Relaxed structures from a DFT study of Ga on Si's site at the 30° Shockley partial in Si (Fd-3m)

They can include metastable forms and reference structures, such as a clean host or a free molecule. Learned potentials proposed many of the starting structures, and made any amorphous part.

The defect in the dipole's cell (GaSi575, charge -1), relaxed in r2SCAN:
576
Lattice="20.5541 -18.8822 0.9265 19.5229 18.8822 -0.7957 0 0 15.3992" pbc="T T T"
Si 11.993 9.031 -0.319
Si 27.564 9.836 -0.27
Si 16.501 5.888 -0.151
Si 25.39 6.664 -0.168
Si 25.365 9.015 -0.184
Si 14.234 9.809 -0.203
Si 14.259 12.176 -0.182
Si 21.013 2.74 -0.05
Si 16.55 3.532 -0.085
Si 23.218 3.528 -0.074
Si 23.176 5.881 -0.125
Si 18.727 6.666 -0.123
Si 18.708 9.023 -0.138
Si 20.933 9.805 -0.134
Si 20.94 12.162 -0.105
Si 23.16 12.948 -0.131
Si 16.502 12.953 -0.116
Si 23.194 15.305 -0.066
Si 16.559 15.312 -0.042
Si 18.801 16.106 -0.017
Si 12.379 -0.411 0.14
Si 18.914 -0.399 0.081
Si 14.551 0.389 0.067
Si 21.118 0.386 0.061
Si 12.422 -2.779 0.265
Si 25.759 -2.743 0.254
Si 28.089 -6.658 0.403
Si 10.288 -6.035 0.435
Si 10.284 -3.727 0.435
Si 30.33 -3.441 0.446
Si 30.324 -5.832 0.503
Si 8.045 -6.719 0.55
Si 5.877 -2.772 0.671
Si 32.604 -2.719 0.827
Si 5.951 -0.391 0.849
Si 3.787 0.41 0.941
Si 39.55 -0.408 1.067
Si 37.359 0.396 1.12
Si 4.064 2.765 1.163
Si 6.332 3.531 1.243
Si 32.815 -0.382 1.283
Si 6.377 5.896 1.319
Si 33.117 3.597 1.416
Si 33.129 5.938 1.484
Si 8.626 6.65 1.518
Si 30.922 2.876 1.638
Si 28.706 6.732 1.615
Si 28.682 9.063 1.62
Si 10.876 9.843 1.578
Si 9.185 -0.624 1.716
Si 10.95 2.694 1.68
Si 13.136 5.88 1.68
Si 26.517 5.886 1.742
Si 15.358 9.03 1.736
Si 24.345 2.747 1.845
Si 13.173 3.517 1.762
Si 26.544 3.529 1.805
Si 19.845 5.88 1.811
Si 15.368 6.668 1.758
Si 22.063 6.661 1.802
Si 22.041 9.014 1.788
Si 17.591 9.809 1.784
Si 24.257 9.796 1.751
Si 24.255 12.146 1.775
Si 17.607 12.168 1.812
Si 19.838 12.952 1.829
Si 24.478 0.391 1.942
Si 17.68 2.744 1.863
Si 19.897 3.525 1.868
Si 19.887 15.31 1.901
Si 22.113 16.106 1.883
Si 15.597 -0.4 2.041
Si 22.274 -0.401 1.976
Si 28.833 -0.369 1.953
Si 11.246 0.368 2.037
Si 17.802 0.391 2.004
Si 17.962 -16.116 2.096
Si 20.188 -15.321 2.078
Si 20.178 -3.536 2.112
Si 15.725 -2.754 2.128
Si 22.395 -2.754 2.118
Si 20.238 -12.963 2.15
Si 15.815 -12.161 2.203
Si 22.468 -12.179 2.167
Si 15.821 -9.811 2.229
Si 22.485 -9.82 2.196
Si 18.036 -9.027 2.191
Si 24.718 -9.04 2.243
Si 18.015 -6.674 2.179
Si 24.708 -6.678 2.222
Si 13.57 -5.906 2.242
Si 20.232 -5.891 2.169
Si 13.527 -3.553 2.191
Si 26.904 -3.525 2.22
Si 11.386 -9.067 2.35
Si 26.94 -5.888 2.3
Si 9.169 -2.884 2.327
Si 29.127 -2.697 2.3
Si 30.897 0.626 2.258
Si 29.201 -9.85 2.402
Si 11.375 -6.729 2.37
Si 31.45 -6.657 2.462
Si 6.943 -5.955 2.5
Si 6.96 -3.617 2.546
Si 33.701 -5.906 2.661
Si 33.745 -3.544 2.735
Si 7.256 0.366 2.697
Si 36.013 -2.773 2.816
Si 2.716 -0.406 2.859
Si 0.525 0.398 2.912
Si 36.286 -0.418 3.038
Si 34.12 0.38 3.13
Si 7.478 2.707 3.151
Si 34.188 2.763 3.307
Si 32.021 6.729 3.423
Si 9.748 3.434 3.536
Ga 29.781 3.736 3.539
Si 9.753 5.826 3.477
Si 29.788 6.063 3.545
Si 11.993 9.031 3.532
Si 11.988 6.65 3.578
Si 27.585 9.809 3.585
Si 14.318 2.736 3.728
Si 27.636 2.749 3.725
Si 16.496 5.883 3.7
Si 23.188 5.88 3.723
Si 18.723 6.664 3.728
Si 25.4 6.668 3.672
Si 18.708 9.022 3.711
Si 25.372 9.019 3.665
Si 14.232 9.814 3.65
Si 20.933 9.805 3.716
Si 14.253 12.183 3.675
Si 20.946 12.163 3.743
Si 23.169 12.949 3.716
Si 16.496 12.954 3.741
Si 27.675 0.398 3.843
Si 21.029 2.742 3.802
Si 16.543 3.525 3.767
Si 23.237 3.525 3.776
Si 16.547 15.314 3.817
Si 23.215 15.308 3.779
Si 18.787 16.106 3.84
Si 18.958 -0.394 3.919
Si 25.516 -0.416 3.915
Si 14.439 0.386 3.949
Si 21.162 0.389 3.899
Si 21.275 -16.116 3.996
Si 16.874 -15.319 4.045
Si 23.517 -15.321 4.021
Si 19.058 -2.748 4.027
Si 12.226 -0.429 4.047
Si 16.912 -12.962 4.11
Si 23.575 -12.962 4.095
Si 19.132 -12.176 4.084
Si 19.142 -9.819 4.113
Si 21.365 -9.037 4.118
Si 21.346 -6.682 4.103
Si 16.905 -5.887 4.105
Si 23.57 -5.904 4.131
Si 23.519 -3.551 4.066
Si 16.851 -3.536 4.052
Si 12.415 -2.775 4.123
Si 25.735 -2.758 4.107
Si 25.817 -12.186 4.161
Si 12.52 -9.828 4.243
Si 25.843 -9.819 4.183
Si 14.718 -9.019 4.163
Si 14.697 -6.674 4.155
Si 28.083 -9.038 4.299
Si 28.092 -6.658 4.251
Si 10.245 -5.917 4.292
Si 30.331 -5.837 4.348
Si 10.225 -3.555 4.299
Si 30.344 -3.449 4.287
Si 8.045 -6.728 4.407
Si 5.918 -2.791 4.513
Si 6.131 -0.429 4.636
Si 32.632 -2.738 4.656
Si 3.924 0.392 4.744
Si 30.941 0.622 4.723
Si 32.982 -0.412 5.025
Si 39.491 -0.407 4.957
Si 37.298 0.395 5.021
Si 4.084 2.756 5.002
Si 6.346 3.521 5.076
Si 6.385 5.889 5.16
Si 33.128 3.602 5.263
Si 33.133 5.942 5.317
Si 30.939 2.858 5.39
Si 8.631 6.648 5.363
Si 10.875 9.845 5.429
Si 10.922 2.681 5.545
Si 13.127 5.87 5.533
Si 28.702 6.737 5.501
Si 28.682 9.066 5.516
Si 13.158 3.502 5.616
Si 26.531 3.533 5.633
Si 26.511 5.89 5.592
Si 15.362 6.66 5.609
Si 22.065 6.66 5.646
Si 15.357 9.023 5.585
Si 22.04 9.013 5.636
Si 17.591 9.804 5.633
Si 24.256 9.794 5.599
Si 24.251 12.143 5.63
Si 28.987 -0.354 5.685
Si 17.685 2.745 5.709
Si 24.337 2.746 5.721
Si 19.9 3.526 5.715
Si 19.848 5.88 5.658
Si 17.612 12.164 5.659
Si 19.842 12.951 5.676
Si 19.895 15.309 5.743
Si 22.123 16.107 5.723
Si 15.632 -0.4 5.846
Si 17.828 0.392 5.824
Si 24.442 0.39 5.834
Si 20.181 -15.32 5.935
Si 22.248 -0.403 5.857
Si 17.953 -16.116 5.954
Si 20.234 -12.962 6.003
Si 15.819 -12.159 6.049
Si 22.464 -12.174 6.02
Si 22.486 -9.815 6.047
Si 18.036 -9.027 6.044
Si 18.013 -6.674 6.033
Si 20.229 -5.893 6.022
Si 13.534 -3.556 6.041
Si 20.174 -3.538 5.966
Si 15.731 -2.754 5.97
Si 22.39 -2.756 5.972
Si 11.089 0.349 5.987
Si 15.821 -9.809 6.078
Si 24.719 -9.034 6.095
Si 24.714 -6.671 6.071
Si 13.575 -5.909 6.085
Si 26.949 -5.878 6.147
Si 26.918 -3.512 6.064
Si 29.153 -2.685 6.133
Si 11.387 -9.07 6.171
Si 11.379 -6.733 6.172
Si 29.202 -9.851 6.25
Si 31.445 -6.654 6.316
Si 9.143 -2.874 6.305
Si 6.936 -5.959 6.354
Si 6.943 -3.622 6.424
Si 33.692 -5.898 6.521
Si 33.73 -3.53 6.602
Si 35.993 -2.764 6.676
Si 2.779 -0.405 6.656
Si 0.586 0.398 6.721
Si 7.091 0.395 6.65
Si 36.151 -0.4 6.934
Si 9.141 -0.621 6.961
Si 33.944 0.422 7.037
Si 7.449 2.725 7.02
Si 34.171 2.784 7.163
Si 9.746 5.832 7.331
Si 32.027 6.71 7.267
Si 9.732 3.443 7.392
Si 29.864 3.53 7.379
Si 29.829 5.896 7.378
Si 11.984 6.651 7.428
Si 11.993 9.031 7.381
Si 27.564 9.835 7.44
Si 16.501 5.888 7.549
Si 25.389 6.665 7.519
Si 25.364 9.016 7.516
Si 14.234 9.81 7.497
Si 14.259 12.177 7.519
Si 27.852 0.42 7.629
Si 14.331 2.736 7.574
Si 27.664 2.767 7.551
Si 16.55 3.531 7.615
Si 23.218 3.527 7.633
Si 23.176 5.88 7.575
Si 18.727 6.666 7.577
Si 18.709 9.023 7.562
Si 20.933 9.804 7.566
Si 20.94 12.161 7.594
Si 23.16 12.948 7.568
Si 16.502 12.953 7.584
Si 23.194 15.304 7.634
Si 25.639 -0.394 7.731
Si 21.013 2.74 7.658
Si 16.559 15.313 7.657
Si 18.802 16.106 7.683
Si 21.291 -16.115 7.838
Si 12.379 -0.411 7.84
Si 18.914 -0.399 7.782
Si 14.551 0.389 7.767
Si 21.118 0.385 7.762
Si 16.871 -15.32 7.904
Si 23.53 -15.323 7.861
Si 23.581 -12.963 7.938
Si 19.13 -12.175 7.936
Si 16.84 -3.539 7.904
Si 23.533 -3.535 7.913
Si 19.047 -2.752 7.879
Si 16.908 -12.961 7.961
Si 25.824 -12.192 8.005
Si 19.145 -9.817 7.964
Si 25.845 -9.823 8.03
Si 14.705 -9.036 8.013
Si 21.369 -9.032 7.969
Si 14.681 -6.686 8.008
Si 21.355 -6.675 7.953
Si 16.891 -5.893 7.957
Si 23.581 -5.893 7.98
Si 12.422 -2.779 7.965
Si 25.759 -2.744 7.951
Si 12.491 -9.825 8.092
Si 28.084 -9.038 8.148
Si 28.089 -6.658 8.102
Si 10.287 -6.035 8.135
Si 10.283 -3.727 8.136
Si 30.327 -3.44 8.141
Si 30.324 -5.832 8.203
Si 8.045 -6.719 8.26
Si 5.878 -2.772 8.37
Si 32.599 -2.713 8.526
Si 5.952 -0.391 8.548
Si 3.788 0.41 8.64
Si 39.553 -0.408 8.767
Si 37.362 0.397 8.818
Si 4.067 2.765 8.861
Si 6.334 3.532 8.942
Si 32.821 -0.371 8.978
Si 6.378 5.897 9.018
Si 33.116 3.604 9.128
Si 33.131 5.944 9.175
Si 8.627 6.65 9.217
Si 28.705 6.714 9.302
Si 28.686 9.053 9.33
Si 10.877 9.843 9.278
Si 9.185 -0.624 9.416
Si 10.949 2.695 9.379
Si 30.902 2.879 9.356
Si 13.136 5.88 9.379
Si 26.508 5.894 9.436
Si 15.358 9.029 9.436
Si 13.172 3.517 9.461
Si 26.554 3.539 9.485
Si 19.844 5.88 9.511
Si 15.368 6.667 9.458
Si 22.063 6.662 9.5
Si 22.039 9.015 9.488
Si 17.591 9.809 9.483
Si 24.255 9.797 9.45
Si 24.254 12.146 9.476
Si 17.608 12.168 9.512
Si 19.838 12.952 9.528
Si 28.83 -0.373 9.641
Si 24.481 0.391 9.639
Si 17.676 2.743 9.564
Si 24.353 2.745 9.552
Si 19.893 3.525 9.571
Si 19.888 15.31 9.6
Si 22.113 16.107 9.583
Si 15.596 -0.401 9.741
Si 22.275 -0.4 9.677
Si 11.245 0.368 9.736
Si 17.801 0.39 9.704
Si 17.973 -16.116 9.798
Si 20.197 -15.32 9.78
Si 20.241 -12.962 9.849
Si 20.179 -3.536 9.813
Si 15.724 -2.755 9.828
Si 22.396 -2.753 9.818
Si 15.82 -12.16 9.902
Si 22.47 -12.177 9.867
Si 15.82 -9.811 9.928
Si 22.487 -9.818 9.896
Si 18.036 -9.028 9.891
Si 24.719 -9.038 9.943
Si 18.015 -6.674 9.879
Si 24.71 -6.676 9.922
Si 13.569 -5.908 9.942
Si 20.232 -5.89 9.869
Si 13.526 -3.555 9.892
Si 26.904 -3.523 9.918
Si 11.387 -9.068 10.046
Si 26.941 -5.887 10
Si 9.169 -2.883 10.027
Si 29.128 -2.7 9.999
Si 30.891 0.618 9.963
Si 29.201 -9.849 10.101
Si 11.374 -6.73 10.07
Si 31.451 -6.656 10.161
Si 6.94 -5.951 10.203
Si 6.959 -3.614 10.248
Si 33.7 -5.902 10.36
Si 33.743 -3.537 10.435
Si 7.256 0.367 10.396
Si 36.013 -2.772 10.515
Si 2.718 -0.406 10.559
Si 0.528 0.399 10.611
Si 36.29 -0.417 10.737
Si 34.125 0.385 10.828
Si 7.478 2.708 10.85
Si 34.2 2.767 11.005
Si 32.028 6.713 11.123
Si 9.748 3.435 11.236
Si 29.796 3.719 11.243
Si 9.753 5.826 11.176
Si 29.785 6.027 11.244
Si 11.993 9.031 11.231
Si 11.988 6.65 11.277
Si 14.232 9.814 11.348
Si 27.583 9.808 11.284
Si 14.315 2.736 11.428
Si 27.655 2.772 11.417
Si 16.495 5.883 11.399
Si 23.186 5.881 11.423
Si 18.722 6.664 11.427
Si 25.398 6.67 11.372
Si 18.707 9.022 11.41
Si 25.37 9.021 11.364
Si 20.931 9.806 11.415
Si 14.253 12.183 11.373
Si 20.945 12.164 11.442
Si 23.168 12.95 11.416
Si 16.496 12.955 11.439
Si 27.701 0.404 11.542
Si 21.028 2.742 11.502
Si 16.539 3.525 11.467
Si 23.238 3.526 11.477
Si 16.547 15.314 11.516
Si 23.215 15.309 11.479
Si 18.788 16.106 11.539
Si 18.957 -0.396 11.619
Si 25.527 -0.395 11.614
Si 14.437 0.385 11.648
Si 21.162 0.388 11.599
Si 21.284 -16.115 11.695
Si 16.886 -15.316 11.743
Si 23.523 -15.32 11.721
Si 19.056 -2.75 11.727
Si 12.225 -0.43 11.746
Si 16.917 -12.959 11.809
Si 23.577 -12.961 11.794
Si 19.137 -12.173 11.784
Si 19.145 -9.816 11.813
Si 21.368 -9.033 11.817
Si 21.351 -6.676 11.803
Si 16.901 -5.893 11.805
Si 23.576 -5.896 11.831
Si 16.848 -3.541 11.752
Si 23.527 -3.539 11.766
Si 12.414 -2.776 11.822
Si 25.747 -2.743 11.806
Si 25.819 -12.185 11.86
Si 12.507 -9.838 11.943
Si 25.845 -9.818 11.882
Si 14.712 -9.032 11.863
Si 14.692 -6.682 11.855
Si 28.085 -9.037 11.999
Si 28.093 -6.657 11.951
Si 10.244 -5.917 11.992
Si 30.332 -5.837 12.048
Si 10.224 -3.555 11.999
Si 30.345 -3.448 11.987
Si 8.044 -6.726 12.107
Si 5.916 -2.787 12.213
Si 6.131 -0.426 12.336
Si 32.63 -2.731 12.358
Si 3.924 0.394 12.444
Si 30.936 0.615 12.417
Si 32.988 -0.4 12.729
Si 39.493 -0.407 12.656
Si 37.3 0.396 12.721
Si 4.085 2.757 12.703
Si 6.347 3.521 12.777
Si 6.386 5.89 12.859
Si 33.134 3.608 12.953
Si 33.138 5.947 13.026
Si 30.929 2.868 13.069
Si 8.632 6.648 13.063
Si 10.875 9.844 13.129
Si 10.921 2.681 13.245
Si 13.127 5.87 13.233
Si 28.702 6.719 13.213
Si 28.686 9.056 13.206
Si 13.157 3.502 13.316
Si 26.548 3.543 13.348
Si 26.503 5.897 13.297
Si 15.362 6.66 13.308
Si 22.064 6.662 13.347
Si 15.356 9.023 13.284
Si 22.038 9.014 13.335
Si 17.59 9.804 13.332
Si 24.255 9.794 13.3
Si 24.25 12.144 13.329
Si 28.989 -0.353 13.397
Si 17.681 2.744 13.407
Si 24.347 2.747 13.413
Si 19.896 3.526 13.412
Si 19.846 5.881 13.357
Si 17.611 12.164 13.358
Si 19.841 12.951 13.375
Si 19.894 15.309 13.443
Si 22.123 16.107 13.423
Si 15.631 -0.402 13.545
Si 17.827 0.392 13.524
Si 24.446 0.392 13.536
Si 20.188 -15.319 13.632
Si 22.249 -0.401 13.556
Si 17.963 -16.116 13.65
Si 20.237 -12.961 13.702
Si 15.825 -12.158 13.749
Si 22.466 -12.173 13.719
Si 22.487 -9.813 13.746
Si 18.037 -9.027 13.743
Si 18.013 -6.674 13.733
Si 20.23 -5.891 13.722
Si 13.533 -3.558 13.74
Si 20.176 -3.536 13.665
Si 15.73 -2.755 13.669
Si 22.392 -2.754 13.671
Si 11.088 0.349 13.686
Si 15.821 -9.809 13.779
Si 24.721 -9.032 13.795
Si 24.716 -6.668 13.771
Si 13.574 -5.911 13.784
Si 26.95 -5.876 13.846
Si 26.92 -3.507 13.765
Si 29.157 -2.686 13.836
Si 11.387 -9.071 13.874
Si 11.378 -6.734 13.871
Si 29.202 -9.851 13.95
Si 31.446 -6.655 14.016
Si 9.143 -2.873 14.005
Si 6.934 -5.954 14.051
Si 6.941 -3.618 14.122
Si 33.693 -5.899 14.217
Si 33.732 -3.532 14.3
Si 35.995 -2.765 14.376
Si 2.778 -0.405 14.356
Si 0.585 0.398 14.421
Si 7.091 0.396 14.351
Si 36.152 -0.4 14.632
Si 9.141 -0.62 14.661
Si 33.944 0.42 14.746
Si 7.449 2.726 14.721
Si 34.173 2.782 14.86
Si 9.746 5.831 15.031
Si 32.028 6.71 14.975
Si 9.732 3.443 15.092
Si 29.867 3.531 15.08
Si 29.829 5.896 15.095
Si 11.984 6.651 15.128
Si 27.854 0.422 15.34
Si 14.331 2.736 15.274
Si 27.668 2.769 15.269
Si 25.64 -0.392 15.435
Si 21.29 -16.115 15.539
Si 16.871 -15.32 15.591
Si 23.53 -15.323 15.561
Si 23.581 -12.963 15.638
Si 19.13 -12.175 15.635
Si 16.84 -3.539 15.604
Si 23.534 -3.534 15.613
Si 19.047 -2.752 15.578
Si 16.908 -12.961 15.663
Si 25.824 -12.192 15.704
Si 19.145 -9.817 15.663
Si 25.845 -9.823 15.729
Si 14.705 -9.036 15.715
Si 21.369 -9.032 15.668
Si 14.681 -6.686 15.708
Si 21.355 -6.675 15.652
Si 16.891 -5.893 15.656
Si 23.581 -5.892 15.68
Si 12.492 -9.824 15.795
Si 28.084 -9.039 15.847
